Relaxed surfaces of Nb11B2N5 (Pmn21)

Miller indices refer to the conventional cell with roughly a = 3.0 Å, b = 27.9 Å, c = 5.3 Å. A slab's termination, or an adsorbate's site, needn't be the most stable one. Unless it was free, the lattice is the bulk crystal's, which may come from another functional.

A (010) slab (4 B, 10 N and 22 Nb atoms), relaxed in PBEsol with the first 22 atoms held:
36
Lattice="3.035 0 0 0 5.3686 0 0 0 41.1853" pbc="T T F"
N 0 5.367 12.212
Nb 0 3.556 13.402
Nb 1.518 0.87 13.463
N 1.518 2.685 14.649
Nb 1.518 4.503 15.833
Nb 0 1.816 15.896
N 0 0.002 17.082
Nb 1.518 0.867 18.335
Nb 0 3.552 18.267
N 1.518 2.687 19.52
Nb 1.518 4.5 20.706
Nb 0 1.819 20.769
N 0 0.001 21.953
Nb 0 3.554 23.139
Nb 1.518 0.872 23.2
N 1.518 2.682 24.39
Nb 0 1.811 25.636
Nb 1.518 4.495 25.576
N 0 5.363 26.816
Nb 0 3.569 28.014
Nb 1.518 0.86 28.066
N 1.518 2.666 29.212
N 0 5.291 7.651
Nb 1.518 0.862 8.495
Nb 0 3.577 8.618
N 1.518 2.661 9.794
Nb 0 1.794 11.013
Nb 1.518 4.483 10.964
Nb 1.518 4.447 30.508
Nb 0 1.821 30.559
B 0 0.01 32.111
B 0 3.584 32.149
B 1.518 0.898 32.169
B 1.518 2.689 32.192
Nb 0 1.786 33.678
Nb 1.518 4.485 33.663

A (031) slab (12 B, 30 N and 66 Nb atoms), relaxed in PBEsol with the first 38 atoms held:
108
Lattice="3.035 0 0 0 32.0331 0 0 0 28.2506" pbc="T T F"
Nb 0 20.032 11.579
N 0 12.121 12.031
N 0 1.055 12.281
N 0 21.97 12.528
Nb 0 14.13 12.93
B 1.518 15.959 12.941
Nb 1.518 8.6 13.09
Nb 0 2.992 13.253
N 1.518 4.507 13.377
Nb 1.518 11.54 13.413
Nb 1.518 29.518 13.351
Nb 0 6.022 13.503
Nb 0 23.904 13.505
Nb 1.518 18.332 13.591
N 1.518 25.419 13.631
Nb 1.518 0.407 13.659
B 0 16.494 13.664
Nb 0 26.939 13.756
Nb 1.518 21.325 13.905
N 0 7.962 14.47
N 0 28.877 14.729
B 0 17.437 15.186
Nb 1.518 15.558 15.276
Nb 0 9.898 15.44
Nb 1.518 4.397 15.544
N 1.518 11.407 15.567
Nb 0 12.923 15.687
Nb 0 30.814 15.705
N 1.518 0.297 15.827
Nb 1.518 25.305 15.795
Nb 0 1.815 15.945
Nb 1.518 7.319 15.852
B 1.518 17.801 16.01
Nb 0 19.666 15.992
N 1.518 21.243 16.041
Nb 1.518 28.237 16.109
Nb 0 22.732 16.22
N 0 14.821 16.671
N 0 9.584 7.552
N 0 30.497 7.851
N 0 19.357 8.131
Nb 0 11.456 8.411
B 1.518 13.238 8.355
N 1.518 1.815 8.643
Nb 1.518 5.912 8.607
Nb 1.518 8.881 8.569
Nb 0 0.306 8.751
B 0 13.824 8.799
Nb 0 3.281 8.905
N 1.518 22.715 8.901
Nb 1.518 26.813 8.857
Nb 1.518 29.771 8.856
Nb 0 21.204 9.006
Nb 1.518 15.575 9.068
Nb 1.518 18.625 9.132
Nb 0 24.184 9.168
N 0 5.216 9.828
N 0 26.127 10.086
B 0 14.708 10.553
Nb 1.518 12.859 10.668
Nb 0 7.215 10.789
N 1.518 8.721 10.837
Nb 1.518 1.715 10.919
Nb 0 10.239 11.003
Nb 0 28.117 11.056
N 1.518 29.631 11.11
Nb 1.518 4.604 11.222
Nb 1.518 22.61 11.17
N 1.518 18.531 11.316
Nb 0 31.159 11.282
B 1.518 15.09 11.362
Nb 0 16.955 11.35
Nb 1.518 25.515 11.478
N 0 3.755 16.917
N 0 24.683 17.165
Nb 0 16.839 17.593
B 1.518 18.667 17.598
Nb 1.518 11.303 17.723
Nb 0 5.679 17.897
Nb 1.518 0.192 17.988
N 1.518 7.202 18.047
Nb 0 8.733 18.15
Nb 1.518 14.227 18.054
Nb 1.518 21.036 18.227
Nb 0 26.601 18.15
Nb 1.518 3.096 18.292
N 1.518 28.124 18.302
B 0 19.198 18.354
Nb 0 29.656 18.412
Nb 1.518 24.025 18.528
N 0 10.694 19.122
N 0 31.628 19.388
Nb 1.518 18.304 19.882
Nb 0 12.626 20.033
B 0 20.096 20.042
Nb 1.518 7.173 20.156
Nb 0 15.578 20.168
Nb 0 1.529 20.303
N 1.518 14.115 20.316
Nb 0 4.516 20.375
Nb 1.518 9.964 20.379
Nb 1.518 28.086 20.414
Nb 0 22.429 20.523
N 1.518 3.03 20.555
B 1.518 20.612 20.593
Nb 0 25.418 20.639
Nb 1.518 30.9 20.646
N 1.518 23.97 20.784

A (130) slab (16 B, 40 N and 88 Nb atoms), relaxed in PBEsol:
144
Lattice="5.3686 0 0 0 29.1482 0 0 0 27.5768" pbc="T T F"
Nb 0.96 8.076 7.68
N 2.696 9.047 7.829
Nb 4.385 10.077 8.311
Nb 1.75 5.263 8.387
N 5.347 6.364 8.441
Nb 1.794 15.494 8.362
B 3.56 16.918 8.672
B 5.335 16.865 8.654
Nb 0.997 21.377 8.795
Nb 3.569 7.432 8.903
Nb 0.949 2.481 9.038
N 2.723 22.386 8.968
N 2.744 3.564 9.081
Nb 0.917 12.657 9.102
N 2.686 13.742 9.121
Nb 1.679 18.447 9.223
Nb 4.508 4.68 9.539
Nb 4.408 23.4 9.455
Nb 1.784 9.815 9.642
Nb 4.424 14.936 9.602
N 5.354 19.743 9.57
N 5.309 0.777 9.726
Nb 1.739 28.838 9.697
N 5.336 10.953 9.953
Nb 3.578 20.766 10.031
Nb 3.563 1.912 10.184
B 0.883 16.482 10.156
B 2.687 16.548 10.181
Nb 3.556 12.151 10.286
Nb 0.951 26.019 10.3
Nb 0.884 7.047 10.372
N 2.732 27.15 10.386
Nb 4.519 17.987 10.575
N 2.69 8.154 10.719
Nb 1.816 23.154 10.779
Nb 4.497 28.259 10.827
Nb 1.809 4.269 11.036
Nb 4.481 9.29 11.051
Nb 1.822 14.486 11.133
N 5.355 24.293 11.094
N 5.354 5.37 11.387
Nb 0.904 20.371 11.463
Nb 3.57 25.487 11.455
B 0 15.918 11.573
B 3.584 15.983 11.59
Nb 0.88 1.475 11.685
Nb 3.553 6.488 11.77
Nb 0.859 11.691 11.777
N 2.693 21.486 11.848
N 2.705 2.577 12.036
Nb 1.756 17.561 12.084
N 2.678 12.747 12.151
Nb 4.491 22.619 12.181
Nb 1.797 27.82 12.329
Nb 4.503 3.704 12.428
Nb 1.804 8.892 12.524
Nb 4.453 13.981 12.546
N 5.346 18.763 12.524
N 5.346 28.934 12.68
N 5.362 10.023 12.874
Nb 3.555 19.829 12.902
Nb 0.879 25.011 12.945
Nb 3.546 0.907 13.071
B 0.908 15.546 13.065
B 2.695 15.601 13.089
Nb 0.871 6.092 13.219
Nb 3.563 11.148 13.227
N 2.7 26.138 13.326
Nb 4.519 17.02 13.532
N 2.68 7.23 13.566
Nb 1.802 22.208 13.654
Nb 4.503 27.266 13.716
Nb 1.819 3.304 13.861
Nb 4.487 8.362 13.923
Nb 1.835 13.551 14.044
N 5.364 23.34 14.01
N 0.016 4.432 14.251
Nb 0.879 19.422 14.35
Nb 3.555 24.479 14.358
Nb 0.862 0.515 14.505
B 0.01 14.97 14.488
B 3.593 15.024 14.512
Nb 3.563 5.559 14.632
Nb 0.87 10.741 14.675
N 2.678 20.547 14.702
N 2.662 1.636 14.897
Nb 1.768 16.59 15.031
N 2.662 11.807 15.052
Nb 4.489 21.678 15.053
Nb 1.819 26.867 15.149
Nb 4.481 2.75 15.248
Nb 1.806 7.952 15.396
N 5.362 17.824 15.426
Nb 4.44 13.009 15.493
N 0.021 27.993 15.541
N 0.009 9.084 15.729
Nb 3.543 18.88 15.8
Nb 0.869 24.082 15.807
Nb 3.564 29.095 15.892
B 0.899 14.587 15.986
B 2.684 14.653 16.004
Nb 0.885 5.083 16.122
Nb 3.589 10.2 16.114
N 2.669 25.2 16.19
Nb 4.506 16.085 16.444
N 2.671 6.277 16.483
Nb 1.797 21.28 16.526
Nb 4.493 26.301 16.541
Nb 1.813 2.312 16.75
Nb 4.5 7.416 16.798
N 0.006 22.416 16.858
Nb 1.834 12.584 17.002
N 0.048 3.42 17.19
Nb 3.568 23.523 17.205
Nb 3.635 4.552 17.276
Nb 0.872 18.419 17.29
B 0.003 14.023 17.396
B 3.568 14.088 17.42
Nb 0.878 28.658 17.393
Nb 0.894 9.805 17.546
N 2.651 19.617 17.623
N 2.625 0.645 17.851
Nb 4.423 1.733 17.88
Nb 4.468 20.755 17.935
N 2.67 10.827 18.007
Nb 1.74 15.634 17.975
Nb 1.824 25.89 18.038
Nb 1.724 7.17 18.122
Nb 4.364 12.124 18.354
N 0.001 16.829 18.456
Nb 3.602 17.914 18.475
N 0.06 27.007 18.496
Nb 3.634 28.09 18.539
N 0.039 8.184 18.609
Nb 0.885 23.138 18.673
Nb 3.681 9.193 18.782
B 0.875 13.652 18.905
B 2.65 13.706 18.923
N 2.662 24.206 19.136
Nb 4.478 15.076 19.215
Nb 4.434 25.307 19.19
Nb 1.7 20.494 19.266
N 0.011 21.523 19.748
Nb 3.645 22.495 19.897

A (120) slab (16 B, 40 N and 88 Nb atoms), relaxed in PBEsol:
144
Lattice="5.3686 0 0 0 28.3472 0 0 0 26.3514" pbc="T T F"
Nb 1 19.26 7.617
N 2.726 20.28 7.696
Nb 1.715 26.77 7.72
Nb 0.965 5.901 7.791
N 2.708 6.887 7.845
Nb 1.8 13.37 7.757
N 5.331 27.746 7.775
B 3.565 14.819 7.93
B 5.34 14.764 7.916
Nb 3.65 0.479 8.141
Nb 4.418 21.331 8.083
Nb 4.389 7.966 8.222
Nb 1.683 16.394 8.332
N 5.356 17.715 8.554
N 2.686 25.154 8.641
Nb 1.753 3.142 8.723
N 5.36 4.284 8.706
N 2.693 11.701 8.678
Nb 0.928 24.005 8.652
Nb 0.929 10.614 8.763
Nb 3.579 18.778 8.916
Nb 4.431 12.934 9.044
Nb 4.473 26.233 8.994
Nb 3.577 5.372 9.064
B 0.888 14.527 9.448
Nb 1.812 21.223 9.424
Nb 0.883 0.344 9.499
B 2.692 14.595 9.466
Nb 1.798 7.828 9.574
N 5.356 22.382 9.635
N 2.697 1.518 9.703
Nb 4.524 16.063 9.722
N 5.348 8.994 9.768
Nb 4.508 2.711 9.939
Nb 3.55 23.578 9.869
Nb 3.567 10.225 9.988
Nb 0.906 18.525 10.379
Nb 1.788 25.995 10.488
Nb 0.891 5.13 10.555
Nb 1.827 12.634 10.61
N 2.693 19.67 10.652
N 5.354 27.143 10.729
N 2.696 6.279 10.801
B 0.005 14.102 10.911
B 3.588 14.168 10.923
Nb 4.493 20.827 10.881
Nb 3.552 28.308 10.947
Nb 4.487 7.446 11.02
Nb 1.76 15.788 11.263
Nb 0.87 23.282 11.403
Nb 1.813 2.419 11.469
Nb 0.866 9.912 11.511
N 5.35 17.029 11.59
N 5.362 3.571 11.736
N 2.69 24.437 11.667
N 2.684 10.999 11.786
Nb 3.558 18.124 11.866
Nb 4.495 25.59 11.935
Nb 3.557 4.724 12.002
Nb 4.458 12.266 12.064
B 0.913 13.876 12.432
B 2.699 13.933 12.45
Nb 1.807 20.57 12.382
Nb 1.807 7.197 12.524
Nb 0.866 28.061 12.453
N 5.364 21.731 12.631
N 2.685 0.868 12.698
N 5.367 8.355 12.764
Nb 4.524 15.389 12.757
Nb 4.498 2.026 12.933
Nb 3.552 22.894 12.864
Nb 3.568 9.508 13.008
Nb 0.884 17.864 13.344
Nb 1.814 25.347 13.418
Nb 0.868 4.478 13.488
Nb 1.84 11.983 13.594
N 2.682 19.018 13.587
N 2.68 5.641 13.72
N 0.001 26.504 13.653
Nb 4.492 20.175 13.828
B 0.015 13.439 13.901
B 3.597 13.496 13.92
Nb 3.55 27.658 13.898
Nb 4.491 6.802 13.969
Nb 1.774 15.106 14.288
Nb 0.873 22.648 14.349
Nb 1.811 1.782 14.416
Nb 0.873 9.248 14.485
N 0 16.373 14.565
N 2.677 23.802 14.615
N 0.006 2.936 14.684
N 2.666 10.344 14.762
Nb 3.551 17.46 14.84
Nb 3.554 4.09 14.948
Nb 4.497 24.953 14.883
Nb 4.444 11.584 15.088
Nb 1.803 19.926 15.331
B 0.904 13.204 15.428
B 2.689 13.27 15.44
Nb 0.868 27.412 15.405
Nb 1.809 6.546 15.47
N 2.67 0.229 15.622
N 0.011 21.094 15.551
N 0.009 7.702 15.699
Nb 4.511 14.739 15.741
Nb 3.575 22.242 15.796
Nb 4.472 1.377 15.863
Nb 3.591 8.847 15.973
Nb 0.882 17.148 16.363
Nb 1.824 24.661 16.413
Nb 0.865 3.794 16.482
Nb 1.839 11.309 16.63
N 2.664 18.378 16.583
N 0.013 25.854 16.648
N 2.672 4.991 16.717
Nb 4.482 19.545 16.777
Nb 4.496 6.149 16.928
B 0.008 12.778 16.885
B 3.573 12.845 16.904
Nb 3.567 27.029 16.852
Nb 1.747 14.438 17.307
Nb 0.893 22.001 17.288
Nb 1.789 1.14 17.357
Nb 0.895 8.595 17.435
Nb 3.614 16.758 17.588
N 2.675 23.088 17.645
Nb 4.438 24.231 17.629
N 0.002 2.219 17.711
Nb 3.612 3.367 17.7
N 0.009 15.671 17.673
N 2.672 9.658 17.797
Nb 4.368 10.979 18.019
Nb 1.705 19.407 18.13
Nb 0.966 26.893 18.21
Nb 1.734 6.042 18.268
B 0.881 12.553 18.422
B 2.656 12.608 18.436
N 0.024 20.486 18.507
Nb 4.399 0.602 18.632
Nb 4.484 14.002 18.595
Nb 3.65 21.471 18.56
N 2.647 27.973 18.577
N 0.042 7.092 18.656
Nb 3.684 8.112 18.734
